Relaxed crystal structures

Tl2SnS3 (C2/m), relaxed in r2SCAN+rVV10:
{"group": "C2/m", "cell": {"a": 22.974, "b": 3.851, "c": 7.376, "beta": 93.65}, "sites": [["Tl", "4i", 0.5076, 0, 0.2534], ["Tl", "4i", 0.6614, 0, 0.7851], ["Sn", "4i", 0.1504, 0, 0.2773], ["S", "4i", 0.0861, 0, 1.0124], ["S", "4i", 0.0901, 0, 0.5256], ["S", "4i", 0.7172, 0, 0.2811]]}

Tl2SnS3 (P21/m), relaxed in r2SCAN+rVV10:
{"group": "P2_1/m", "cell": {"a": 9.992, "b": 3.798, "c": 8.104, "beta": 98.05}, "sites": [["Tl", "2e", 0.5115, 0.75, 0.2613], ["Tl", "2e", 0.1656, 0.75, 0.5578], ["Sn", "2e", 0.1662, 0.25, 0.0823], ["S", "2e", 0.2958, 0.75, 0.9622], ["S", "2e", 0.3104, 0.25, 0.3607], ["S", "2e", 0.9877, 0.25, 0.8166]]}

PbSnS3 (C2/m), relaxed in r2SCAN+rVV10:
{"group": "C2/m", "cell": {"a": 12.605, "b": 3.736, "c": 10.964, "beta": 100.29}, "sites": [["Pb", "4i", 0.6314, 0, 0.3507], ["Sn", "4i", 0.3288, 0, 0.1474], ["S", "4i", 0.9641, 0, 0.1727], ["S", "4i", 0.2923, 0, 0.3701], ["S", "4i", 0.3168, 0, 0.9013]]}

Tl2SnS3 (C2/m), relaxed in r2SCAN+rVV10:
{"group": "C2/m", "cell": {"a": 21.023, "b": 3.758, "c": 8.108, "beta": 101.35}, "sites": [["Tl", "4i", 0.9955, 0, 0.2805], ["Tl", "4i", 0.8321, 0, 0.5689], ["Sn", "4i", 0.3298, 0, 0.0941], ["S", "4i", 0.8911, 0, 0.9792], ["S", "4i", 0.4023, 0, 0.3788], ["S", "4i", 0.2438, 0, 0.8143]]}

Tl2SnS3 (C2/m), relaxed in r2SCAN+rVV10:
{"group": "C2/m", "cell": {"a": 15.754, "b": 3.742, "c": 11.952, "beta": 115.22}, "sites": [["Tl", "4i", 0.8654, 0, 0.4803], ["Tl", "4i", 0.5602, 0, 0.2005], ["Sn", "4i", 0.2872, 0, 0.1562], ["S", "4i", 0.9057, 0, 0.2572], ["S", "4i", 0.2262, 0, 0.3191], ["S", "4i", 0.3323, 0, 0.9688]]}

Sn2SeS3 (Pm), relaxed in r2SCAN+rVV10:
{"group": "Pm", "cell": {"a": 6.407, "b": 3.703, "c": 6.048, "beta": 89.95}, "sites": [["Sn", "1a", 0.993, 0, 0], ["Sn", "1b", 0.4965, 0.5, -0.003], ["Se", "1a", 0.329, 0, 0.2639], ["S", "1b", 0.8266, 0.5, 0.2384], ["S", "1a", 0.6626, 0, 0.7565], ["S", "1b", 0.1609, 0.5, 0.7587]]}
